Relaxed structures: R-3m MoB2(10-14) on R-3m TlBiTe2(0001)

3 cells of MoB2(10-14) on 4 of TlBiTe2(0001), with [20-2-1] along [1-100]; the film is strained by +0.8% and +0.4% in the plane and −0.1% along its normal. The learned potential PET-MAD placed the film on the substrate, for up to three pairs of terminations. DFT then relaxed up to 6 Å on each side of the interface, with the rest of the substrate held and the rest of the film rigid, and the same atoms of each slab alone.

The interface (60 B, 12 Bi, 30 Mo, 24 Te and 12 Tl atoms), relaxed in r2SCAN+rVV10:
138
Lattice="-6.7973 -3.9244 0 4.5315 -7.8488 0 0 0 48" pbc="T T F"
Tl -0.006 -7.86 6.802
Tl -2.272 -3.936 6.802
Te -2.285 -9.164 8.666
Te -4.55 -5.24 8.666
Te 0.012 -5.229 8.677
Te -2.254 -1.305 8.677
Bi -2.292 -6.558 10.368
Bi -4.558 -2.633 10.368
Bi 2.251 -6.553 10.545
Bi -0.015 -2.629 10.545
Te 0 -7.849 12.24
Te -2.266 -3.924 12.24
Te 2.266 -3.924 12.24
Te 0 0 12.24
Tl -2.266 -9.157 14.372
Tl -4.532 -5.233 14.372
Tl 0 -5.232 14.372
Tl -2.266 -1.308 14.372
Te -2.266 -6.541 16.505
Te 2.266 -6.541 16.505
Te -4.532 -2.616 16.505
Te 0 -2.616 16.505
Bi 0 -7.849 18.274
Bi -2.266 -3.924 18.274
Bi 2.266 -3.924 18.274
Bi 0 0 18.274
Te -2.266 -9.157 20.043
Te -4.532 -5.233 20.043
Te 0 -5.232 20.043
Te -2.266 -1.308 20.043
Tl -2.266 -6.541 22.175
Tl 2.266 -6.541 22.175
Tl -4.532 -2.616 22.175
Tl 0 -2.616 22.175
Te 4.519 -7.852 24.23
Te 2.256 -3.922 24.24
Te -2.196 -3.867 24.394
Te 0.169 -7.744 24.479
Bi -2.375 -9.214 25.975
Bi -4.572 -5.232 26.059
Bi 2.271 -9.123 26.239
Bi 0.028 -5.239 26.224
Te -0.046 -10.487 27.711
Te -2.327 -6.562 27.691
Te 2.445 -6.417 28.024
Te 0.347 -2.367 28.563
Tl -2.281 -3.95 29.243
Tl 0.019 -7.793 29.515
B -1.448 -10.375 31.072
B -2.958 -7.759 31.072
Mo 3.081 -6.017 31.092
B -4.47 -5.144 31.127
Mo 1.575 -3.377 31.135
Mo 0.083 -0.793 31.135
B 2.343 -8.185 31.209
B 0.83 -5.574 31.203
B -0.628 -2.926 31.346
B -1.805 -8.837 31.707
B -3.276 -6.211 31.665
B -4.795 -3.575 31.659
Mo 0.484 -9.258 32.04
B 1.309 -7.039 32.017
Mo -1.023 -6.644 32.04
B -0.214 -4.455 31.971
Mo -2.552 -4.037 32.027
B -1.747 -1.805 31.967
Mo -1.975 -10.675 33.35
B 2.508 -6.348 33.295
B 0.995 -3.731 33.299
B -0.514 -1.118 33.299
B -1.163 -8.466 33.396
Mo -3.481 -8.066 33.35
B -2.672 -5.851 33.397
Mo -4.996 -5.447 33.361
B -4.184 -3.233 33.396
B -0.093 -9.59 34.209
B -1.601 -6.978 34.209
B -3.118 -4.363 34.216
B 3.092 -7.754 34.348
Mo 0.762 -7.355 34.299
B 1.583 -5.139 34.348
Mo -0.759 -4.746 34.302
Mo -2.272 -2.129 34.301
B 0.072 -2.522 34.35
B -2.533 -11.005 35.612
B -4.045 -8.387 35.612
B -5.556 -5.773 35.615
Mo -1.709 -8.781 35.676
Mo -3.22 -6.167 35.682
Mo -4.733 -3.549 35.681
B 0.633 -9.172 35.752
B -0.878 -6.556 35.752
B -2.386 -3.938 35.75
Mo 2.542 -8.073 36.604
B 0.189 -7.683 36.551
Mo 1.032 -5.457 36.604
B -1.321 -5.066 36.551
Mo -0.479 -2.84 36.604
B -2.832 -2.45 36.551
B 3.365 -5.858 36.672
B 1.855 -3.241 36.672
B 0.344 -0.625 36.672
B -2.244 -9.086 37.934
B -3.754 -6.47 37.934
B -5.265 -3.853 37.934
Mo 0.083 -9.486 37.998
Mo -1.428 -6.869 37.998
Mo -2.938 -4.253 37.998
B 0.925 -7.258 38.091
B -0.586 -4.642 38.091
B -2.096 -2.026 38.091
B 1.992 -8.386 38.894
Mo 2.812 -6.169 38.92
B 0.481 -5.769 38.894
Mo 1.302 -3.552 38.92
B -1.029 -3.153 38.894
Mo -0.209 -0.936 38.92
B -1.673 -10.501 38.975
B -3.183 -7.885 38.975
B -4.694 -5.268 38.975
Mo 0.342 -7.591 40.259
Mo -1.169 -4.975 40.259
Mo -2.679 -2.359 40.259
B -0.428 -9.78 40.397
B -1.939 -7.164 40.397
B -3.449 -4.548 40.397
B 2.569 -8.051 40.638
B 1.058 -5.435 40.638
B -0.452 -2.819 40.638
B -1.569 -8.695 41.03
B -3.079 -6.079 41.03
B -4.59 -3.462 41.03
Mo -2.293 -10.859 41.103
Mo -3.804 -8.242 41.103
Mo -5.314 -5.626 41.103
B 2.263 -6.484 41.19
B 0.752 -3.868 41.19
B -0.758 -1.252 41.19

The strained slab of R-3m MoB2(10-14) alone (60 B and 30 Mo atoms), relaxed in r2SCAN+rVV10:
90
Lattice="-6.7973 -3.9244 0 4.5315 -7.8488 0 0 0 24" pbc="T T F"
B -1.357 -10.307 6.921
B -2.867 -7.69 6.921
B -4.378 -5.074 6.921
Mo 3.179 -5.944 7.05
Mo 1.669 -3.328 7.05
Mo 0.158 -0.711 7.05
B 2.455 -8.106 7.098
B 0.945 -5.49 7.098
B -0.566 -2.873 7.098
B -1.655 -8.735 7.431
B -3.165 -6.118 7.431
B -4.676 -3.502 7.431
B 1.34 -7.005 7.764
B -0.17 -4.389 7.764
B -1.681 -1.773 7.764
Mo 0.544 -9.209 7.897
Mo -0.966 -6.593 7.897
Mo -2.477 -3.977 7.897
Mo -1.902 -10.622 9.232
B -1.101 -8.415 9.248
Mo -3.413 -8.006 9.232
B 2.58 -6.29 9.166
B -2.611 -5.798 9.248
Mo -4.923 -5.389 9.232
B 1.069 -3.674 9.166
B -4.122 -3.182 9.248
B -0.441 -1.058 9.166
B -0.002 -9.524 10.047
B -1.512 -6.908 10.047
B -3.023 -4.292 10.047
B 3.17 -7.694 10.208
Mo 0.834 -7.297 10.178
B 1.66 -5.078 10.208
Mo -0.676 -4.681 10.178
B 0.149 -2.461 10.208
Mo -2.187 -2.065 10.178
B -2.458 -10.945 11.469
Mo -1.635 -8.723 11.537
B -3.968 -8.329 11.469
Mo -3.146 -6.107 11.537
B -5.479 -5.713 11.469
Mo -4.656 -3.491 11.537
B 0.695 -9.12 11.611
B -0.815 -6.504 11.611
B -2.326 -3.888 11.611
B 0.262 -7.626 12.405
B -1.249 -5.009 12.405
B -2.759 -2.393 12.405
B -3.36 -9.725 12.526
Mo 2.615 -8.016 12.458
B -4.87 -7.109 12.526
Mo 1.104 -5.4 12.458
B -6.381 -4.492 12.526
Mo -0.407 -2.783 12.458
B -2.172 -9.029 13.787
B -3.682 -6.413 13.787
B -5.192 -3.796 13.787
Mo 0.155 -9.428 13.852
B 0.997 -7.201 13.945
Mo -1.355 -6.812 13.852
B -0.514 -4.585 13.945
Mo -2.866 -4.196 13.852
B -2.024 -1.969 13.945
B 2.064 -8.329 14.748
B 0.554 -5.712 14.748
B -0.957 -3.096 14.748
B -1.601 -10.444 14.829
B -3.111 -7.828 14.829
Mo 2.884 -6.112 14.774
B -4.622 -5.211 14.829
Mo 1.374 -3.495 14.774
Mo -0.137 -0.879 14.774
Mo 0.414 -7.534 16.113
Mo -1.096 -4.918 16.113
Mo -2.607 -2.302 16.113
B -0.356 -9.723 16.251
B -1.866 -7.107 16.251
B -3.377 -4.491 16.251
B 2.641 -7.994 16.492
B 1.131 -5.378 16.492
B -0.38 -2.761 16.492
B -1.496 -8.638 16.884
B -3.007 -6.021 16.884
B -4.517 -3.405 16.884
Mo -2.221 -10.801 16.957
Mo -3.732 -8.185 16.957
B 2.335 -6.427 17.044
Mo -5.242 -5.569 16.957
B 0.825 -3.811 17.044
B -0.686 -1.195 17.044
